Relaxed point defects in SmH5Se2O8 (P212121)

Each is one defect in a periodic cell, named by the atoms that it adds and removes. Nearby atoms may have rearranged, and its site needn't be the most stable one. Unless it was free, the lattice is the bulk crystal's, which may come from another functional.

One Sm vacancy (H40O64Se16Sm7, net moment 1 μB), relaxed in r2SCAN+rVV10:
127
Lattice="6.717 -6.9944 0 -6.717 -6.9944 0 0 -13.9888 -16.0639" pbc="T T T"
O -4.232 -22.982 -15.867
O 2.796 -22.926 -15.606
O 5.671 -21.238 -15.572
H 0.801 -19.155 -15.42
H 2.89 -16.781 -15.418
O -3.127 -18.981 -15.209
O 3.871 -18.247 -15.176
H 2.175 -23.493 -15.077
H -2.472 -18.291 -15.055
Se -1.369 -21.889 -14.889
H 0.673 -17.771 -14.656
H 4.607 -17.784 -14.731
O 1.1 -18.644 -14.643
O 1.049 -24.619 -14.475
H 0.118 -24.335 -14.467
H 3.501 -18.826 -14.484
H -3.121 -19.554 -14.4
H -5.63 -18.589 -14.364
O -0.122 -20.944 -14.343
Se -0.209 -14.548 -14.209
O 1.076 -13.612 -14.036
O -1.27 -23.29 -13.925
O -0.03 -16.171 -13.937
O -3.027 -20.578 -13.084
O 3.24 -19.906 -12.931
O -1.269 -14.394 -12.76
O 5.523 -18.67 -12.667
Sm 0.891 -20.001 -12.533
O -1.223 -18.728 -12.39
Se -4.163 -16.614 -12.277
Se 2.44 -16.408 -12.256
O 1.45 -22.311 -12.121
Se -2.103 -12.873 -12.002
O 1.441 -17.805 -11.912
Se -2.258 -19.998 -11.747
O -0.997 -21.173 -11.558
Sm 6.055 -16.534 -11.611
O -5.144 -17.765 -11.48
Sm -0.629 -16.567 -11.523
O 1.425 -15.37 -11.416
O 3.752 -16.635 -11.191
O -2.946 -16.269 -11.154
O 1.158 -19.987 -10.033
O -0.583 -11.203 -9.836
O -0.543 -17.996 -9.699
H 3.401 -15.702 -9.718
H 0.095 -21.513 -9.568
H -3.399 -15.598 -9.642
O 1.17 -13.263 -9.555
O -0.763 -15.158 -9.518
H -0.064 -14.469 -9.467
O 0.081 -8.495 -9.436
Se 1.019 -18.51 -9.262
Se 0.926 -11.669 -9.324
H 2.681 -14.465 -9.117
H -4.735 -15.125 -9.048
O 3.345 -15.147 -8.912
H -1.978 -18.706 -8.788
O -3.784 -15.17 -8.844
H -3.368 -13.323 -8.824
H -0.752 -15.65 -8.672
H -0.372 -8.694 -8.591
O -3.036 -12.484 -8.417
O 3.906 -12.004 -8.335
O 0.559 -19.061 -7.626
H 2.908 -15.952 -7.586
O 0.772 -11.571 -7.567
H -3.883 -16.032 -7.332
H 0.328 -10.691 -7.342
H 0.262 -18.21 -7.218
O -0.621 -16.608 -6.989
O -0.623 -9.445 -6.968
Se 4.36 -12.908 -6.864
Se -2.437 -13.058 -6.844
O 2.636 -16.394 -6.725
H -3.636 -10.266 -6.662
H -1.376 -17.063 -6.567
H -1.384 -9.947 -6.62
O 2.895 -13.616 -6.524
O 2.646 -9.46 -6.459
H 3.119 -10.313 -6.432
H -0.294 -16.009 -6.287
O -3.843 -13.745 -6.283
H -0.306 -8.902 -6.212
O -2.402 -11.57 -6.025
O 4.376 -11.575 -5.802
O 0.197 -15.043 -4.84
Sm 2.541 -15.076 -4.718
O 0.219 -8.061 -4.721
Se -5.685 -11.721 -4.427
Se 1.066 -11.627 -4.367
O -2.032 -9.375 -4.371
Sm 2.577 -8.103 -4.446
O 4.699 -9.361 -4.222
O -2.025 -13.857 -4.063
O -4.664 -10.375 -4.121
O -2.086 -6.903 -4.099
O 2.087 -12.87 -3.819
O 2.098 -10.376 -3.823
O 2.103 -5.845 -3.696
Se -0.98 -15.143 -3.629
Sm -2.528 -11.577 -3.566
Se -1.057 -8.183 -3.617
Sm 4.229 -11.617 -3.398
O -0.152 -11.654 -3.17
O -0.146 -4.587 -3.223
O -4.622 -8.079 -2.216
H 0.26 -12.57 -1.959
O 2.613 -8.08 -2.022
O -3.002 -10.1 -1.832
H 0.417 -5.625 -1.783
H 1.177 -13.942 -1.617
H -3.227 -6.87 -1.567
O 3.988 -10.248 -1.522
O -2.67 -6.079 -1.47
Se -4.535 -9.604 -1.437
H 1.498 -6.65 -1.378
O 4.237 -5.768 -1.442
H 3.845 -6.655 -1.347
O 0.615 -13.184 -1.223
Se 2.505 -9.554 -1.166
O 0.71 -6.184 -1.038
H -0.125 -7.743 -0.651
H -0.1 -13.538 -0.591
H -2.864 -5.681 -0.569
H 4.134 -5.286 -0.59
O -0.522 -8.562 -0.262

One O vacancy (H40O63Se16Sm8), relaxed in r2SCAN+rVV10:
127
Lattice="6.717 -6.9944 0 -6.717 -6.9944 0 0 -13.9888 -16.0639" pbc="T T T"
O -3.797 -22.949 -15.713
O 2.971 -22.932 -15.695
H 0.725 -18.991 -15.485
H 0.762 -25.943 -15.427
H 3.267 -23.773 -15.265
H 3.24 -16.797 -15.297
O -2.716 -18.46 -15.04
O 4.004 -18.42 -15.028
Se -0.94 -21.918 -14.803
Se -0.915 -14.888 -14.828
H -1.916 -18.034 -14.688
H 4.791 -17.986 -14.653
H 0.341 -17.674 -14.665
O 0.884 -25.458 -14.586
H 0.331 -24.651 -14.599
O 0.859 -18.503 -14.647
O 0.494 -21.186 -14.373
O 0.511 -14.166 -14.356
H -3.053 -18.988 -14.287
H 3.66 -18.963 -14.288
O -0.887 -23.39 -13.963
O -0.879 -16.377 -14.016
O -3.556 -19.88 -12.784
O 3.162 -19.881 -12.813
Sm 0.829 -19.846 -12.554
Sm 0.825 -12.84 -12.51
O -1.297 -18.593 -12.359
Se -4.434 -16.304 -12.404
Se 2.305 -16.27 -12.427
O 5.411 -18.587 -12.34
O -1.296 -21.079 -12.093
O -1.299 -14.077 -12.113
O 1.282 -17.571 -11.983
O -5.449 -17.581 -11.871
O 1.28 -22.085 -11.741
O 1.283 -15.088 -11.728
Se -2.328 -12.783 -11.658
Se -2.311 -19.773 -11.649
Sm -0.843 -16.35 -11.553
Sm 5.873 -16.363 -11.48
O -3.173 -16.372 -11.284
O 3.535 -16.385 -11.276
O 0.889 -19.882 -10.094
O 0.856 -12.918 -10.058
H -3.653 -15.475 -9.804
H 3.071 -15.462 -9.81
O -0.548 -17.708 -9.731
O -0.701 -10.803 -9.664
O -0.853 -14.993 -9.474
H -0.264 -14.208 -9.53
H -0.308 -21.193 -9.426
O 5.912 -15.038 -9.435
H -4.793 -14.522 -9.403
H 1.947 -14.482 -9.426
Se 0.88 -18.417 -9.244
O -3.981 -14.93 -9.058
O 2.75 -14.904 -9.07
Se 0.726 -11.482 -9.104
H 3.405 -13.139 -8.9
H -3.251 -13.282 -8.841
H -0.699 -15.474 -8.635
H -0.715 -8.499 -8.562
O -2.968 -12.441 -8.399
O 3.626 -12.327 -8.387
H 0.181 -12.165 -7.863
O 0.317 -19.058 -7.681
H -4.068 -15.933 -7.48
H 2.671 -15.912 -7.488
H 0.035 -18.231 -7.222
O -0.568 -9.42 -7.109
O -0.614 -16.491 -7.014
Se -2.477 -13.032 -6.799
Se 4.137 -13.021 -6.829
H -1.258 -10.034 -6.809
H -1.444 -16.883 -6.694
O 2.574 -16.382 -6.633
H -3.598 -10.198 -6.642
H 3.074 -10.234 -6.635
O 2.604 -9.379 -6.606
H -0.299 -15.96 -6.253
O -3.936 -13.667 -6.311
O 2.656 -13.634 -6.347
H -0.311 -8.924 -6.309
O 4.228 -11.562 -5.978
O -2.414 -11.539 -6.002
O 0.171 -15.045 -4.782
O 0.176 -8.056 -4.763
Sm 2.504 -15.086 -4.536
Sm 2.51 -8.094 -4.519
Se -5.687 -11.681 -4.413
Se 1.035 -11.668 -4.419
O 4.643 -9.354 -4.313
O -2.085 -9.35 -4.317
O -2.088 -13.863 -4.095
O -2.103 -6.865 -4.137
O -4.667 -10.369 -3.993
O 2.058 -10.368 -3.973
O 2.046 -12.847 -3.701
O 2.055 -5.853 -3.696
Se -1.06 -15.155 -3.63
Se -1.077 -8.151 -3.638
Sm -2.538 -11.588 -3.522
Sm 4.177 -11.596 -3.516
O -0.205 -11.547 -3.282
O -0.203 -4.566 -3.266
O -4.274 -8.06 -2.075
O 2.467 -8.057 -2.052
H 0.302 -12.42 -1.761
H 0.293 -5.486 -1.78
O -2.89 -10.266 -1.698
O 3.858 -10.26 -1.688
H 1.444 -13.374 -1.39
H -3.041 -6.784 -1.419
H 3.703 -6.76 -1.407
H 1.414 -6.46 -1.378
O -2.511 -5.963 -1.439
O 4.239 -5.943 -1.429
Se -4.321 -9.539 -1.245
Se 2.433 -9.534 -1.219
O 0.654 -12.948 -1.016
O 0.616 -6.025 -1.029
H -0.137 -7.689 -0.772
H 6.638 -7.616 -0.778
H -2.624 -5.483 -0.593
H 4.111 -5.451 -0.593
O -0.383 -1.468 -0.364
O -0.431 -8.527 -0.337

F in place of one O atom (FH40O63Se16Sm8, charge -1), relaxed in r2SCAN+rVV10:
128
Lattice="6.717 -6.9944 0 -6.717 -6.9944 0 0 0 -16.0639" pbc="T T T"
O -3.751 -8.991 -15.727
O 2.917 -8.942 -15.69
H 0.684 -12.03 -15.483
H 0.704 -5.032 -15.452
H -3.397 -9.849 -15.341
H 3.133 -9.783 -15.2
O 4.079 -4.385 -15.158
O -2.796 -4.464 -15.036
Se -0.912 -0.984 -14.864
H -1.843 -10.918 -14.816
Se -0.94 -7.956 -14.811
H -2.011 -3.993 -14.689
O 0.812 -11.58 -14.621
H 0.369 -10.705 -14.608
O 0.818 -4.53 -14.618
H 0.249 -3.727 -14.627
O -6.171 -7.288 -14.43
O 0.496 -7.223 -14.364
H 3.703 -4.862 -14.36
H -3.141 -4.974 -14.265
O -0.903 -2.487 -14.055
O -0.882 -9.468 -14.029
O 3.109 -5.578 -13.068
O -3.6 -5.923 -12.834
Sm 0.76 -12.922 -12.551
Sm 0.788 -5.898 -12.51
Se -4.416 -9.365 -12.395
Se 2.686 -8.619 -12.435
O 5.383 -7.178 -12.338
O -1.312 -4.659 -12.327
O -1.348 -11.715 -12.199
O -1.349 -7.15 -12.131
F 1.068 -10.806 -11.888
O 1.263 -3.646 -11.884
O -5.45 -8.15 -11.753
Se 4.227 -5.965 -11.835
O 1.155 -8.126 -11.669
Se -2.374 -5.848 -11.673
Sm -0.779 -9.456 -11.528
Sm -0.879 -2.41 -11.529
O -3.174 -9.408 -11.246
O 3.577 -9.424 -11.131
O 0.885 -12.986 -10.045
O 0.831 -5.925 -10.025
H 3.125 -8.589 -9.801
H -3.647 -8.487 -9.827
O -0.533 -3.686 -9.659
O -0.431 -10.696 -9.612
H -0.333 -7.227 -9.459
H 6.428 -7.174 -9.486
O -0.873 -0.975 -9.484
O -0.891 -8.037 -9.435
H 1.905 -7.689 -9.429
H -4.77 -7.479 -9.43
Se 1.017 -11.462 -9.284
Se 0.908 -4.422 -9.233
O 2.736 -8.039 -9.053
O -3.983 -7.942 -9.074
H 3.408 -6.401 -8.861
H -3.18 -6.4 -8.793
H -0.708 -8.545 -8.617
H -0.752 -1.476 -8.65
O 3.709 -5.531 -8.463
O -2.848 -5.542 -8.397
O 0.59 -11.965 -7.62
O 0.408 -4.941 -7.594
H -4.096 -8.951 -7.488
H 2.66 -8.969 -7.505
H 0.224 -11.113 -7.254
H 0.082 -4.077 -7.22
O -0.586 -9.569 -6.952
O -0.678 -2.473 -6.982
Se 4.266 -6.052 -6.861
Se -2.342 -6.068 -6.782
H 3.048 -10.293 -6.658
O -4.228 -9.452 -6.65
H 3.026 -3.279 -6.663
H -1.384 -10.036 -6.632
O 2.582 -9.432 -6.633
H -1.47 -2.926 -6.635
O -3.782 -6.804 -6.337
O 2.835 -6.75 -6.34
H -0.3 -9.008 -6.197
H -0.342 -1.944 -6.224
O -2.435 -4.576 -5.961
O 4.236 -4.552 -6.047
O 0.195 -8.073 -4.751
O 0.191 -1.084 -4.765
Sm -4.188 -8.129 -4.543
Sm 2.532 -8.123 -4.541
Se 1.044 -11.686 -4.443
O -2.063 -9.381 -4.355
Se 1.023 -4.705 -4.431
O -2.062 -2.385 -4.29
O 4.644 -6.889 -4.087
O 2.07 -10.39 -3.972
O -2.069 -6.904 -4.009
O 2.056 -3.403 -3.997
O -4.656 -5.883 -3.744
O 2.058 -5.884 -3.734
Se -1.045 -8.222 -3.601
Se -1.045 -1.187 -3.607
Sm -2.533 -4.626 -3.478
Sm 4.176 -4.617 -3.538
O -0.199 -11.577 -3.292
O -0.193 -4.581 -3.255
O -4.322 -8.051 -2.063
O 2.452 -8.056 -2.054
H 0.295 -12.479 -1.818
O -2.85 -10.208 -1.775
H 0.313 -5.496 -1.802
O -2.859 -3.252 -1.689
H -3.072 -6.77 -1.362
H 3.681 -6.737 -1.381
H -5.312 -6.488 -1.395
H 1.431 -6.502 -1.405
O -2.569 -5.93 -1.374
O 4.183 -5.898 -1.428
Se 2.413 -9.542 -1.217
Se 2.415 -2.556 -1.25
O 0.611 -13.019 -1.06
O 0.638 -6.048 -1.055
H -0.109 -7.627 -0.768
H -0.103 -0.705 -0.831
H 4.122 -5.404 -0.572
H -2.681 -5.45 -0.518
O -0.422 -8.488 -0.376
O -0.406 -1.558 -0.424

F in place of one O atom (FH40O63Se16Sm8, charge +1), loosely relaxed in r2SCAN+rVV10:
128
Lattice="6.717 -6.9944 0 -6.717 -6.9944 0 0 0 -16.0639" pbc="T T T"
O 2.935 -9.037 -15.754
O -3.789 -8.951 -15.659
H 0.706 -4.919 -15.572
H 0.722 -11.958 -15.542
H 3.284 -9.888 -15.357
H -3.454 -9.793 -15.242
O -2.668 -4.437 -15.071
O 4.036 -4.406 -14.993
Se -0.888 -7.869 -14.913
Se 5.654 -7.873 -14.843
O 0.879 -11.445 -14.717
H -1.87 -10.927 -14.721
H 0.37 -10.606 -14.732
O 0.836 -4.427 -14.729
H -1.884 -3.995 -14.69
H 0.312 -3.598 -14.731
O 0.546 -7.133 -14.46
O -6.388 -7.057 -14.398
H -3.035 -4.961 -14.322
H 3.757 -4.92 -14.2
O -0.848 -9.347 -14.058
O -0.927 -2.346 -13.99
O -3.538 -5.792 -12.836
O 3.234 -5.807 -12.793
Sm 0.874 -5.772 -12.664
Sm 0.838 -12.755 -12.637
Se -4.355 -9.186 -12.467
Se 2.372 -9.213 -12.496
O -1.256 -4.513 -12.369
O -1.248 -11.491 -12.211
O -1.253 -7 -12.241
O 1.331 -10.501 -12.045
O 1.337 -3.499 -12.003
O 5.459 -6.982 -11.931
O -5.402 -7.992 -11.814
O 1.342 -8.007 -11.835
Se -2.278 -5.721 -11.701
Sm -0.777 -9.23 -11.605
Se 4.399 -5.682 -11.57
Sm -0.782 -2.283 -11.531
O -3.136 -9.257 -11.286
O 3.576 -9.309 -11.291
F 0.922 -12.687 -10.166
O 0.964 -5.894 -10.173
H 3.073 -8.365 -9.919
H -3.84 -8.56 -9.797
O -0.469 -3.723 -9.74
O -0.19 -10.297 -9.621
O -0.955 -7.761 -9.568
H -0.309 -7.015 -9.617
H 2.049 -7.257 -9.513
Se 0.978 -4.433 -9.3
O -0.494 -1.134 -9.288
H -5.183 -8.025 -9.184
O 2.783 -7.806 -9.156
Se 1.151 -11.115 -9.1
H 5.887 -7.239 -9.064
O -4.233 -8.158 -8.986
H -0.726 -8.295 -8.79
H -3.632 -6.474 -8.849
H 3.81 -6.6 -8.646
O -3.261 -5.608 -8.512
H -0.654 -1.726 -8.512
O 4.521 -5.933 -8.366
O 0.48 -5.084 -7.723
O 0.623 -11.696 -7.646
H -4.121 -9.098 -7.457
H 2.669 -8.881 -7.443
H 0.135 -4.269 -7.266
H -0.083 -10.573 -7.109
O -0.677 -2.7 -6.962
Se -2.634 -6.102 -6.915
H 2.899 -10.275 -6.675
O -0.742 -9.83 -6.723
O 2.333 -9.468 -6.733
H -1.478 -3.175 -6.652
O -4.18 -9.558 -6.584
Se 4.702 -6.206 -6.604
H 3.035 -3.405 -6.611
O 3.27 -7.036 -6.402
H -1.481 -10.387 -6.316
O -4.026 -6.831 -6.342
H -0.378 -2.162 -6.192
O -2.642 -4.594 -6.117
H -0.338 -9.211 -6.012
O 4.321 -4.674 -5.923
O 0.132 -8.251 -4.891
O 0.141 -1.208 -4.757
Sm 2.502 -8.198 -4.557
Sm -4.24 -8.197 -4.516
Se 1.023 -4.702 -4.479
Se 0.975 -11.783 -4.424
O -2.13 -2.456 -4.362
O -2.119 -9.455 -4.243
O -2.097 -6.953 -4.193
O 2.014 -10.467 -4.05
O 4.641 -6.975 -3.939
O 2.025 -5.958 -3.868
O 2.056 -3.461 -3.903
Se -1.072 -8.227 -3.668
O -4.703 -5.954 -3.713
Sm -2.592 -4.693 -3.569
Se -1.08 -1.337 -3.581
O -0.242 -4.665 -3.357
Sm 4.14 -4.703 -3.389
O -0.236 -11.62 -3.247
O 2.395 -8.127 -2.108
O -4.263 -8.084 -2.046
H 0.273 -5.479 -1.867
H 0.291 -12.496 -1.811
O -2.925 -3.346 -1.771
O -2.908 -10.307 -1.625
O -2.497 -6.01 -1.476
H -3.045 -6.825 -1.433
H -5.293 -6.484 -1.41
H 1.436 -6.413 -1.433
Se 2.365 -9.611 -1.272
H 3.617 -6.852 -1.28
O 4.076 -5.988 -1.31
Se 2.385 -2.554 -1.177
O 0.629 -13.032 -1.056
O 0.629 -5.978 -1.096
H -0.065 -7.625 -0.868
H -0.139 -0.572 -0.754
H -2.596 -5.496 -0.645
H 3.985 -5.497 -0.461
O -0.373 -8.471 -0.439
O -0.503 -1.424 -0.37

F in place of one O atom (FH40O63Se16Sm8, charge +1), relaxed in HSE06:
128
Lattice="6.717 -6.9944 0 -6.717 -6.9944 0 0 0 -16.0639" pbc="T T T"
O 2.891 -9.069 -15.77
O -3.762 -8.943 -15.703
H 0.723 -11.994 -15.512
H 0.717 -4.953 -15.517
H 3.235 -9.922 -15.387
H -3.451 -9.782 -15.277
O -2.69 -4.445 -15.052
O 4.028 -4.404 -14.999
Se -0.853 -7.891 -14.884
Se 5.656 -7.911 -14.807
O 0.894 -11.494 -14.689
H -1.882 -10.939 -14.709
H 0.386 -10.658 -14.683
O 0.854 -4.469 -14.678
H -1.917 -4.002 -14.663
H 0.308 -3.658 -14.661
O 0.569 -7.154 -14.433
O -6.404 -7.077 -14.386
H -3.05 -4.989 -14.322
H 3.742 -4.938 -14.229
O -0.794 -9.371 -14.059
O -0.886 -2.382 -13.986
O -3.519 -5.841 -12.826
O 3.253 -5.828 -12.771
Sm 0.86 -12.811 -12.64
Sm 0.896 -5.824 -12.635
Se 2.375 -9.258 -12.476
Se -4.371 -9.248 -12.471
O -1.239 -4.572 -12.356
O -1.235 -7.049 -12.255
O -1.216 -11.549 -12.21
O 1.35 -10.548 -12.041
O 5.476 -7.032 -11.958
O 1.34 -3.547 -11.98
O -5.403 -8.05 -11.833
O 1.339 -8.065 -11.836
Se -2.252 -5.782 -11.718
Sm -0.78 -9.28 -11.626
Se 4.439 -5.734 -11.582
Sm -0.787 -2.34 -11.538
O -3.129 -9.299 -11.334
O 3.588 -9.334 -11.302
F 0.918 -12.696 -10.159
O 0.927 -5.937 -10.141
H 3.086 -8.402 -9.889
H -3.742 -8.561 -9.81
O -0.465 -3.745 -9.756
O -0.173 -10.323 -9.651
O -0.973 -7.82 -9.599
H -0.333 -7.073 -9.645
H 2.045 -7.316 -9.49
Se 0.954 -4.472 -9.299
O -0.494 -1.17 -9.319
H -5.07 -7.994 -9.228
Se 1.159 -11.136 -9.138
O 2.782 -7.851 -9.134
H 5.924 -7.268 -9.109
O -4.131 -8.131 -9.018
H -0.746 -8.355 -8.829
H -3.513 -6.464 -8.829
H 3.772 -6.588 -8.63
O -3.181 -5.6 -8.466
H -0.65 -1.74 -8.534
O 4.446 -5.9 -8.346
O 0.664 -11.68 -7.678
O 0.433 -5.078 -7.728
H -4.095 -9.054 -7.442
H 2.648 -8.877 -7.422
H 0.1 -4.256 -7.283
H -0.046 -10.519 -7.107
O -0.703 -2.686 -6.952
Se -2.595 -6.074 -6.867
O -0.716 -9.825 -6.715
O 2.347 -9.432 -6.678
H 2.893 -10.246 -6.628
O -4.204 -9.525 -6.587
Se 4.649 -6.175 -6.61
H 3.044 -3.346 -6.595
H -1.496 -3.152 -6.624
O 3.21 -6.956 -6.373
H -1.45 -10.41 -6.333
O -3.974 -6.832 -6.338
H -0.389 -2.142 -6.201
O -2.649 -4.579 -6.08
H -0.336 -9.196 -6.004
O 4.326 -4.633 -5.953
O 0.106 -8.226 -4.883
O 0.122 -1.178 -4.731
Sm -4.261 -8.143 -4.518
Sm 2.482 -8.137 -4.549
Se 1.009 -4.662 -4.479
Se 0.984 -11.722 -4.418
O -2.146 -9.398 -4.262
O -2.157 -2.398 -4.324
O -2.101 -6.911 -4.181
O 2.002 -10.414 -4.016
O 4.627 -6.92 -3.981
O 2.012 -5.904 -3.879
O 2.036 -3.42 -3.923
Se -1.099 -8.193 -3.682
O -4.703 -5.898 -3.732
Sm -2.591 -4.647 -3.56
Se -1.113 -1.268 -3.587
O -0.249 -4.624 -3.366
Sm 4.136 -4.649 -3.43
O -0.243 -11.595 -3.27
O -4.247 -8.057 -2.057
O 2.43 -8.1 -2.107
H 0.249 -12.482 -1.798
H 0.256 -5.447 -1.842
O -2.96 -3.345 -1.763
O -2.912 -10.281 -1.671
O -2.497 -5.975 -1.475
H -3.055 -6.777 -1.446
H 3.589 -6.806 -1.373
H -5.336 -6.473 -1.43
H 1.41 -6.391 -1.432
O 4.057 -5.949 -1.382
Se 2.347 -9.584 -1.296
Se 2.401 -2.522 -1.209
O 0.591 -13.032 -1.063
O 0.61 -5.962 -1.088
H -0.09 -7.611 -0.85
H -0.177 -0.566 -0.72
H -2.601 -5.466 -0.646
H 3.977 -5.48 -0.527
O -0.353 -8.459 -0.41
O -0.531 -1.416 -0.341
